Relaxed structures from a DFT study of the aqueous equilibrium [Au(H2O)2]⁺ + C6H5N3 ⇌ [Au(C6H5N3)(H2O)]⁺ + H2O; ligand, in any protonation state: benzotriazole

They can include metastable forms and fragments. Learned potentials proposed many of the starting structures.

A dissolved species (1 Au, 6 C, 7 H, 3 N and 1 O atoms, charge +1, singlet), relaxed in B3LYP-D4 in a continuum of water:
18
pbc="F F F"
Au 0.263 -2.851 0.209
C -0.185 1.076 -1.212
C -0.289 2.461 -1.007
C -0.224 2.881 0.312
C -0.061 1.968 1.391
C 0.041 0.602 1.187
C -0.025 0.167 -0.148
N 0.039 -1.084 -0.72
N -0.068 -0.997 -2.02
N -0.202 0.279 -2.322
H -0.414 3.155 -1.839
H -0.299 3.948 0.535
H -0.017 2.362 2.409
H 0.166 -0.107 2.006
O 0.496 -4.706 1.13
H -0.301 0.551 -3.302
H 1.313 -4.776 1.655
H -0.233 -4.928 1.738

A dissolved species (1 Au, 6 C, 7 H, 3 N and 1 O atoms, charge +1, singlet), relaxed in B3LYP-D4 in a continuum of water:
18
pbc="F F F"
Au -2.378 1.582 0.291
C 0.468 -1.502 0.436
C 1.737 -2.027 0.143
C 2.591 -1.186 -0.554
C 2.206 0.126 -0.949
C 0.954 0.642 -0.659
C 0.082 -0.205 0.048
N -1.209 -0.039 0.498
N -1.619 -1.116 1.114
N -0.632 -1.99 1.083
H 2.026 -3.033 0.449
H 3.592 -1.538 -0.812
H 2.924 0.74 -1.497
H 0.648 1.645 -0.958
O -3.618 3.244 0.089
H -3.305 4.016 0.595
H -3.703 3.546 -0.833
H -0.765 -2.906 1.517

A dissolved species with 12 outer waters (1 Au, 6 C, 31 H, 3 N and 13 O atoms, charge +1, singlet), relaxed in B3LYP-D4 in a continuum of water:
54
pbc="F F F"
Au -0.352 0.48 1.54
C -0.398 4.458 0.161
C -0.249 5.843 0.352
C 0.097 6.244 1.632
C 0.291 5.313 2.691
C 0.146 3.949 2.505
C -0.206 3.533 1.208
N -0.432 2.291 0.666
N -0.737 2.412 -0.601
N -0.722 3.688 -0.919
H -0.4 6.552 -0.463
H 0.225 7.309 1.84
H 0.563 5.693 3.679
H 0.292 3.227 3.309
O -0.277 -1.368 2.431
H -0.955 3.961 -1.918
H 0.572 -1.842 2.152
H -1.048 -1.927 2.105
O 1.005 -4.687 0.315
H 1.7 -5.357 0.234
H 1.413 -3.923 0.802
O 1.223 -1.26 -2.445
H 1.694 -1.272 -3.292
H 0.829 -2.172 -2.334
O -1.156 0.133 -2.278
H -1.017 0.895 -1.674
H -0.267 -0.284 -2.38
O -1.299 4.183 -3.509
H -1.474 3.286 -3.901
H -2.12 4.683 -3.638
O 1.923 -2.496 1.592
H 2.261 -1.824 0.943
H 2.624 -2.609 2.28
O -1.741 1.674 -4.475
H -1.515 1.058 -3.733
H -1.135 1.44 -5.195
O -1.409 -5.312 1.429
H -1.89 -5.868 0.798
H -0.518 -5.168 1.021
O -2.318 -2.221 -1.28
H -2.34 -2.288 -0.3
H -1.982 -1.322 -1.497
O -0.035 -3.588 -2.023
H -0.888 -3.18 -1.735
H 0.339 -4.007 -1.214
O -2.286 -2.773 1.476
H -3.108 -2.698 1.984
H -2.042 -3.74 1.481
O 3.828 -2.892 3.531
H 4.63 -2.362 3.395
H 3.509 -2.628 4.409
O 2.679 -0.62 -0.218
H 2.299 0.213 0.1
H 2.172 -0.831 -1.042
